Relaxed point defects in Y2C3N6 (C2/m)

Each is one defect in a periodic cell, named by the atoms that it adds and removes. Nearby atoms may have rearranged, and its site needn't be the most stable one. Unless it was free, the lattice is the bulk crystal's, which may come from another functional.

One interstitial Cu atom (C6CuN12Y4), relaxed in r2SCAN with the lattice free:
23
Lattice="0.5909 -3.7536 -5.2632 -0.592 -3.7606 5.2683 -7.2526 -1.8797 0.1122" pbc="T T T"
N -6.591 -5.719 -3.994
N -4.008 -3.801 -3.515
Y -1.576 -3.805 -2.989
Y -4.994 -5.667 -2.204
N -2.492 -5.679 -1.71
N 0.054 -3.8 -1.295
N -4.822 -7.553 -0.688
N -4.786 -3.807 -0.666
C -2.388 -5.681 -0.481
C -2.389 -1.929 -0.466
C -7.19 -5.651 0.03
C -7.191 -1.959 0.022
C -4.724 -7.558 0.518
C -4.752 -3.807 0.543
N -2.32 -5.684 0.733
N -2.316 -1.932 0.743
N -7.186 -5.642 1.277
Cu -7.344 -7.56 1.561
N -4.667 -3.808 1.781
Y -2.188 -3.806 2.278
Y -5.577 -5.697 3.07
N -3.103 -5.687 3.569
N -0.545 -3.81 3.965

One interstitial He atom (C18HeN36Y12), relaxed in r2SCAN with the lattice free:
67
Lattice="6.6129 5.689 5.1621 -6.6129 5.689 -5.1621 -1.0514 0 10.3857" pbc="T T T"
N -6.545 5.57 -3.946
Y -4.974 5.667 -2.202
N -2.53 5.702 -1.711
C -2.401 5.707 -0.478
C -4.699 3.785 0.518
C -4.757 7.59 0.505
N -2.231 1.901 0.739
N -2.318 5.71 0.726
N -2.318 9.471 0.726
N 0.068 3.922 1.216
N 0.06 7.59 1.225
N -7.077 5.66 1.263
N -4.605 7.59 1.735
N -4.57 3.789 1.751
Y -2.126 3.826 2.243
Y -2.128 7.59 2.244
He -0.226 1.901 2.608
Y 1.639 3.825 2.96
Y -5.507 5.692 2.989
Y 1.642 7.59 2.959
N 4.083 3.79 3.451
N -3.057 5.708 3.486
N 4.118 7.59 3.468
N -0.555 3.918 3.986
N -0.546 7.59 3.977
N 1.749 1.901 4.464
N 1.831 5.709 4.476
N 1.831 9.471 4.476
C 4.212 3.785 4.684
C -2.922 5.707 4.718
C 4.272 7.59 4.698
C -0.509 3.876 5.204
C -0.504 7.59 5.198
C -0.509 11.305 5.204
C -5.229 3.785 5.708
C 1.914 5.707 5.68
C -5.276 7.59 5.704
N -2.792 1.901 5.925
N -2.832 5.703 5.921
N -2.832 9.477 5.921
N -0.464 3.832 6.425
N -0.462 7.59 6.42
N -5.093 3.783 6.94
N 2.043 5.702 6.913
N -5.147 7.59 6.938
Y -2.644 3.8 7.437
Y 4.487 5.666 7.405
Y -2.655 7.59 7.434
Y 1.106 3.8 8.151
Y 1.118 7.59 8.155
N 3.555 3.783 8.648
N 3.61 7.59 8.649
N 6.058 5.573 9.148
N -1.074 3.832 9.162
N -1.076 7.59 9.168
N 1.254 1.901 9.662
N 1.294 5.703 9.667
N 1.294 9.478 9.667
C 3.691 3.785 9.88
C 3.739 7.59 9.883
C -1.028 3.878 10.383
C -1.034 7.59 10.39
C -1.028 11.303 10.383
C 1.384 5.707 10.87
N 1.52 5.708 12.102
Y 3.969 5.692 12.599
N 5.539 5.66 14.324

One interstitial Mg atom (C18MgN36Y12), relaxed in r2SCAN with the lattice free:
67
Lattice="6.6379 5.6436 5.2014 -6.6379 5.6437 -5.2014 -1.0361 0 10.439" pbc="T T T"
N -6.539 5.587 -3.984
Y -4.99 5.61 -2.179
N -2.51 5.62 -1.699
C -2.389 5.623 -0.466
C -4.712 3.722 0.502
C -4.748 7.508 0.528
N -2.111 1.865 0.654
N -2.316 5.619 0.741
N -2.316 9.397 0.741
N 0.099 3.785 1.218
N -7.094 5.587 1.245
N 0.038 7.508 1.228
N -4.564 3.724 1.733
N -4.623 7.508 1.763
Y -2.113 3.772 2.288
Y -2.123 7.508 2.253
Y 1.648 3.763 3.023
Y -5.521 5.601 2.959
Y 1.59 7.508 2.953
N 4.128 3.752 3.502
N -3.07 5.649 3.514
N 4.063 7.508 3.453
N -0.54 3.785 4.002
N -0.559 7.508 4.002
N 1.818 1.865 4.524
N 1.827 5.651 4.5
N 1.827 9.365 4.5
C 4.249 3.75 4.735
C -2.922 5.651 4.746
C 4.226 7.508 4.667
C -0.498 3.785 5.224
C -0.498 7.508 5.224
C -0.498 11.231 5.224
C -5.245 3.75 5.714
C 1.926 5.651 5.703
C -5.222 7.508 5.781
N -2.814 1.865 5.925
N -2.823 5.651 5.949
N -2.823 9.365 5.949
N -0.457 3.785 6.446
N -0.437 7.508 6.447
N -5.124 3.752 6.947
N 2.074 5.649 6.934
N -5.059 7.508 6.995
Y -2.644 3.763 7.426
Y 4.525 5.601 7.49
Y -2.586 7.508 7.496
Y 1.116 3.772 8.16
Y 1.127 7.508 8.196
N 3.567 3.724 8.716
N 3.627 7.508 8.685
N -1.095 3.785 9.231
N 6.098 5.587 9.204
N -1.034 7.508 9.221
N 1.32 5.619 9.707
N 1.32 9.397 9.707
N 1.115 1.865 9.795
C 3.715 3.722 9.947
C 3.752 7.508 9.92
Mg -1.016 1.865 10.444
C -1.016 4.063 10.444
C -1.016 7.508 10.444
C -1.016 10.953 10.444
C 1.393 5.623 10.915
N 1.514 5.62 12.148
Y 3.994 5.61 12.627
N 5.543 5.587 14.432

One interstitial P atom (C18N36PY12), relaxed in r2SCAN with the lattice free:
67
Lattice="6.7647 5.6078 5.176 -6.7647 5.6078 -5.176 -1.0781 0 10.4156" pbc="T T T"
Y -4.827 5.58 -2.173
N -2.465 5.578 -1.692
N -4.729 7.46 -0.645
C -2.365 5.573 -0.454
C 0.002 7.483 0.007
C -0.055 0.206 0.087
C -4.86 3.741 0.502
C -4.723 7.468 0.562
N -2.379 9.333 0.732
N -2.322 5.571 0.751
N 0.053 3.758 1.191
N 0.034 7.483 1.229
N -0.03 0.142 1.348
N -4.755 3.759 1.733
N -4.675 7.467 1.797
Y -2.198 3.654 2.252
Y -2.156 7.463 2.269
P -0.266 1.471 2.6
Y 1.666 3.654 2.949
Y 1.624 7.463 2.932
Y -5.635 5.61 2.994
N 4.144 7.467 3.404
N 4.223 3.759 3.468
N -3.129 5.564 3.499
N -0.501 0.142 3.852
N -0.584 3.758 4.009
N -0.566 7.483 3.971
N 1.791 5.571 4.45
N 1.848 9.333 4.469
C 4.192 7.468 4.638
C 4.328 3.741 4.698
C -2.974 5.574 4.728
C -0.477 0.206 5.114
C -0.537 3.716 5.229
C -0.533 7.483 5.194
C -5.396 3.757 5.7
C 1.833 5.573 5.654
C -5.27 7.461 5.707
N 4.198 7.46 5.845
N -2.935 1.848 5.93
N -2.86 5.587 5.932
N -2.848 9.383 5.94
N -0.478 0.147 6.319
N -0.5 7.485 6.416
N -0.495 3.666 6.451
N -5.226 3.733 6.926
N 1.933 5.578 6.892
N -5.074 7.464 6.927
Y -2.683 3.712 7.432
Y 4.295 5.58 7.373
Y -2.65 7.495 7.447
Y 1.074 3.712 8.183
Y 1.041 7.495 8.168
N 3.617 3.733 8.69
N 3.464 7.464 8.689
N -1.114 3.666 9.165
N -1.11 7.485 9.2
N -1.131 0.147 9.297
N 1.325 1.848 9.686
N 1.25 5.587 9.684
N 1.239 9.383 9.676
C 3.787 3.757 9.916
C 3.661 7.461 9.909
C -1.072 3.716 10.386
C 1.364 5.574 10.888
N 1.519 5.564 12.117
Y 4.025 5.61 12.622

One interstitial O atom (C18N36OY12), relaxed in r2SCAN with the lattice free:
67
Lattice="6.652 5.6062 5.1499 -6.6475 5.6572 -5.2125 -1.058 -0.0575 10.4252" pbc="T T T"
Y -5.036 5.669 -2.19
N -2.547 5.657 -1.778
C -2.41 5.644 -0.546
C -0.049 0.231 0.002
C -4.707 3.731 0.476
C -4.74 7.516 0.454
N -2.379 1.839 0.647
N -2.327 5.629 0.658
N -2.268 9.42 0.654
N 0.073 3.938 1.11
N 0.062 7.526 1.144
N 0.028 0.119 1.272
N -7.146 5.54 1.329
N -4.576 3.733 1.708
N -4.596 7.492 1.683
O -0.132 1.292 2.1
Y -2.085 3.701 2.161
Y -2.121 7.5 2.173
Y 1.61 3.694 2.871
Y -5.477 5.621 2.933
Y 1.634 7.485 2.888
N 4.136 3.751 3.43
N -3.035 5.6 3.422
N 4.109 7.495 3.36
N -0.548 3.724 3.916
N -0.547 7.472 3.91
N -0.599 10.909 4.047
N 1.814 5.587 4.418
N 1.864 9.339 4.422
N 1.806 1.885 4.465
C 4.201 7.475 4.596
C 4.274 3.757 4.663
C -2.903 5.59 4.655
C -0.509 3.714 5.138
C -0.506 7.48 5.132
C -0.539 11.023 5.25
C 1.904 5.592 5.622
C -5.241 7.472 5.641
C -5.324 3.763 5.678
N -2.869 9.325 5.848
N -2.845 1.829 5.904
N -2.817 5.58 5.859
N -0.472 3.703 6.359
N -0.466 7.488 6.354
N -5.178 3.742 6.907
N 2.033 5.599 6.858
N -5.076 7.448 6.865
Y -2.673 3.72 7.393
Y -2.657 7.461 7.383
Y 4.502 5.623 7.457
Y 1.096 3.72 8.106
Y 1.104 7.48 8.095
N 3.545 3.697 8.627
N 3.565 7.496 8.623
N -1.089 3.725 9.1
N -1.081 7.461 9.125
N 1.281 5.604 9.629
N 1.221 9.388 9.622
N 1.275 1.834 9.65
C 3.683 3.678 9.857
C 3.711 7.467 9.851
C -1.04 3.806 10.322
C -1.039 7.463 10.347
C 1.368 5.58 10.832
N 1.506 5.552 12.064
Y 3.925 5.554 12.546
N 5.505 5.694 14.398

One interstitial F atom (C18FN36Y12, net moment 1 μB), relaxed in r2SCAN with the lattice free:
67
Lattice="6.6266 5.6102 5.1891 -6.6266 5.6108 -5.1897 -1.0628 -0.0006 10.4529" pbc="T T T"
N -6.628 5.613 -3.971
Y -5.021 5.611 -2.222
N -2.57 5.609 -1.687
C -2.408 5.61 -0.461
C -0.039 3.536 0.045
C -0.04 7.678 0.043
C -4.774 3.752 0.523
C -4.771 7.469 0.523
N -2.383 1.853 0.709
N -2.297 5.61 0.743
N -2.381 9.369 0.708
N 0.003 3.657 1.264
N -7.163 5.611 1.251
N 0.003 7.565 1.262
N -4.65 3.74 1.755
N -4.648 7.481 1.755
Y -2.212 3.716 2.244
Y -2.209 7.505 2.245
Y 1.606 3.716 2.97
Y -5.562 5.611 3.009
Y 1.603 7.506 2.969
N 4.043 3.738 3.46
N -3.081 5.611 3.479
N 4.041 7.482 3.46
N -0.61 3.658 3.951
N -0.61 7.565 3.952
N 1.773 1.854 4.507
N 1.692 5.61 4.474
N 1.77 9.368 4.507
C 4.165 3.752 4.692
C -2.951 5.609 4.71
C 4.163 7.469 4.692
C -0.564 3.54 5.17
C 6.592 5.612 5.185
C -0.564 7.673 5.171
C -5.267 3.76 5.74
C 1.795 5.61 5.677
C -5.266 7.461 5.74
N -2.939 1.867 5.943
N -2.86 5.608 5.911
N -2.936 9.351 5.942
N -0.508 3.422 6.377
N -0.507 7.782 6.379
N 1.95 5.609 6.905
N -5.14 3.771 6.976
N -5.139 7.449 6.976
Y 4.411 5.611 7.437
Y -2.623 3.806 7.485
Y -2.623 7.412 7.484
F -0.872 5.596 7.835
Y 0.961 3.796 8.185
Y 0.961 7.423 8.186
N 3.468 3.772 8.694
N 3.468 7.45 8.693
N 6.018 5.614 9.185
N -1.153 3.414 9.291
N -1.153 7.792 9.288
N 1.274 1.864 9.726
N 1.271 9.356 9.726
N 1.176 5.609 9.752
C 3.6 3.758 9.929
C 3.598 7.462 9.928
C 6.053 5.612 10.407
C 1.275 5.609 10.953
N 1.411 5.609 12.183
Y 3.892 5.609 12.658
N 5.493 5.61 14.416

One interstitial B atom (BC18N36Y12), relaxed in r2SCAN with the lattice free:
67
Lattice="6.5491 5.6413 5.0345 -6.5491 5.6413 -5.0345 -1.2759 0 10.4327" pbc="T T T"
N -6.575 5.684 -3.777
Y -4.862 5.638 -2.187
N -2.456 5.625 -1.655
C -2.394 5.613 -0.418
C 0.012 0.04 0.029
C 0.012 3.718 0.029
C -4.812 3.784 0.563
N -2.417 1.879 0.797
N -2.386 5.597 0.789
N -2.386 9.443 0.789
N -0.068 7.52 1.198
N -0.026 3.715 1.258
N -4.68 3.766 1.792
N -4.779 7.52 1.76
Y -2.27 7.52 2.234
Y -2.209 3.732 2.272
Y 1.687 3.761 2.847
Y 1.495 7.52 2.906
Y -5.575 5.651 3.104
N 4.093 3.774 3.379
N 4.011 7.52 3.39
N -3.066 5.579 3.572
N -0.663 7.52 3.959
N -0.484 0.513 4.122
N -0.484 3.245 4.122
N 1.81 1.879 4.314
N 1.65 5.593 4.389
N 1.65 9.447 4.389
B 0.233 1.879 4.468
C 4.155 3.786 4.617
C 4.099 7.52 4.622
C -3.036 5.606 4.812
C -0.665 7.52 5.182
C -0.617 0.077 5.307
C -0.617 3.681 5.307
C 1.316 1.879 5.573
C 1.737 5.615 5.597
C -5.402 3.738 5.79
C -5.341 7.52 5.772
N -2.932 1.879 6.017
N -3.056 5.627 6.019
N -3.056 9.413 6.019
N -0.665 7.52 6.406
N -0.724 3.984 6.455
N -0.724 11.056 6.455
N 1.869 5.633 6.827
N -5.32 3.727 7.027
N -5.261 7.52 7.003
Y 4.34 5.667 7.307
Y -2.796 7.52 7.495
Y -2.869 3.76 7.554
Y 0.974 3.748 8.138
Y 0.917 7.52 8.108
N 3.483 3.82 8.607
N 3.406 7.52 8.612
N -1.226 3.723 9.239
N -1.224 7.52 9.188
N 1.188 1.879 9.599
N 1.12 5.648 9.617
N 1.12 9.392 9.617
C 3.514 3.793 9.847
C 3.517 7.52 9.845
C -1.282 7.52 10.41
C 1.147 5.661 10.824
N 1.229 5.672 12.061
Y 3.68 5.639 12.589
N 5.323 5.677 14.274

One interstitial Cl atom (C18ClN36Y12, net moment 1 μB), relaxed in r2SCAN with the lattice free:
67
Lattice="6.6783 5.6762 5.1804 -6.6783 5.6762 -5.1804 -1.0601 0 10.4202" pbc="T T T"
Y -5.041 5.651 -2.187
N -2.575 5.677 -1.686
C -2.467 5.689 -0.45
C -0.006 7.565 0.034
C -4.737 3.762 0.541
C -4.764 7.565 0.569
N -2.403 1.888 0.726
N -2.403 5.697 0.755
N -2.403 9.432 0.755
N 0.058 4.195 1.191
N 0.058 10.934 1.191
N -7.167 5.588 1.312
N 0.03 7.565 1.257
N -4.631 3.774 1.777
N -4.689 7.565 1.808
Y -2.166 3.802 2.276
Y -2.173 7.565 2.285
Cl -0.272 1.888 2.669
Y 1.638 3.802 2.994
Y -5.573 5.669 3.031
Y 1.643 7.565 2.985
N 4.103 3.776 3.495
N -3.128 5.69 3.528
N 4.157 7.565 3.464
N -0.56 7.565 4.016
N -0.587 4.222 4.077
N -0.587 10.908 4.077
N 1.888 1.888 4.545
N 1.879 5.699 4.516
N 1.879 9.43 4.516
C 4.212 3.764 4.73
C 4.241 7.565 4.702
C -2.983 5.691 4.76
C -0.525 7.565 5.238
C -0.533 4.042 5.278
C -0.533 11.088 5.278
C 1.941 5.691 5.722
C -5.32 7.565 5.74
C -5.289 3.764 5.751
N -2.791 1.888 5.972
N -2.878 5.686 5.962
N -2.878 9.444 5.962
N -0.489 3.865 6.492
N -0.491 7.565 6.462
N -5.143 3.764 6.983
N 2.048 5.679 6.957
N -5.127 7.565 6.962
Y -2.695 3.785 7.48
Y 4.512 5.652 7.456
Y -2.696 7.565 7.489
Y 1.105 3.785 8.211
Y 1.103 7.565 8.205
N 3.551 3.763 8.708
N 3.529 7.565 8.732
N -1.1 3.851 9.194
N -1.101 7.565 9.231
N 1.204 1.888 9.72
N 1.283 5.684 9.729
N 1.283 9.446 9.729
C 3.695 3.762 9.94
C 3.727 7.565 9.953
C -1.055 4.02 10.41
C -1.055 11.109 10.41
C 1.389 5.689 10.931
N 1.535 5.689 12.163
Y 3.983 5.668 12.66
N 5.579 5.602 14.374

One interstitial Ni atom (C18N36NiY12), relaxed in r2SCAN with the lattice free:
67
Lattice="6.6698 5.6422 5.1723 -6.6698 5.6422 -5.1723 -1.0698 0 10.4182" pbc="T T T"
N -6.599 5.579 -3.977
Y -4.996 5.644 -2.236
N -2.541 5.629 -1.694
C -2.41 5.629 -0.46
C 0.002 7.512 0.025
C -7.164 5.61 0.052
C -4.771 3.752 0.524
C -4.723 7.512 0.563
N -2.342 1.869 0.726
N -2.325 5.629 0.744
N -2.325 9.394 0.744
N 0.071 3.802 1.195
N 0.046 7.512 1.247
N -7.129 5.563 1.26
N -4.639 3.745 1.757
N -4.639 7.512 1.799
Y -2.146 3.707 2.247
Y -2.145 7.512 2.271
Y 1.674 3.737 2.937
Y -5.545 5.62 3.032
Y 1.628 7.512 2.98
N 4.129 3.752 3.478
N -3.074 5.61 3.516
N 4.11 7.512 3.464
Ni -0.388 1.869 3.876
N -0.532 3.764 3.974
N -0.568 7.512 4.004
N 1.869 1.869 4.527
N 1.809 5.621 4.492
N 1.809 9.402 4.492
C 4.26 3.752 4.713
C -2.943 5.616 4.749
C 4.242 7.512 4.695
C -0.494 3.772 5.225
C -0.535 7.512 5.226
C -5.31 3.744 5.741
C 1.899 5.629 5.697
C -5.275 7.512 5.731
N -2.824 1.869 5.965
N -2.854 5.621 5.954
N -2.854 9.403 5.954
N -0.459 3.818 6.432
N -0.502 7.512 6.448
N 2.031 5.636 6.929
N -5.157 3.735 6.97
N -5.125 7.512 6.96
Y 4.524 5.674 7.419
Y -2.695 3.753 7.483
Y -2.678 7.512 7.477
Y 1.125 3.761 8.204
Y 1.07 7.512 8.186
N 3.596 3.771 8.689
N 3.445 7.512 8.722
N 6.138 5.617 9.146
N -1.085 3.736 9.169
N -1.111 7.512 9.221
N 1.295 1.869 9.701
N 1.251 5.627 9.711
N 1.251 9.397 9.711
C 3.727 3.765 9.921
C 3.662 7.512 9.939
C -1.045 3.769 10.396
C -1.045 11.255 10.396
C 1.36 5.637 10.913
N 1.513 5.646 12.143
Y 3.975 5.628 12.655
N 5.585 5.645 14.341
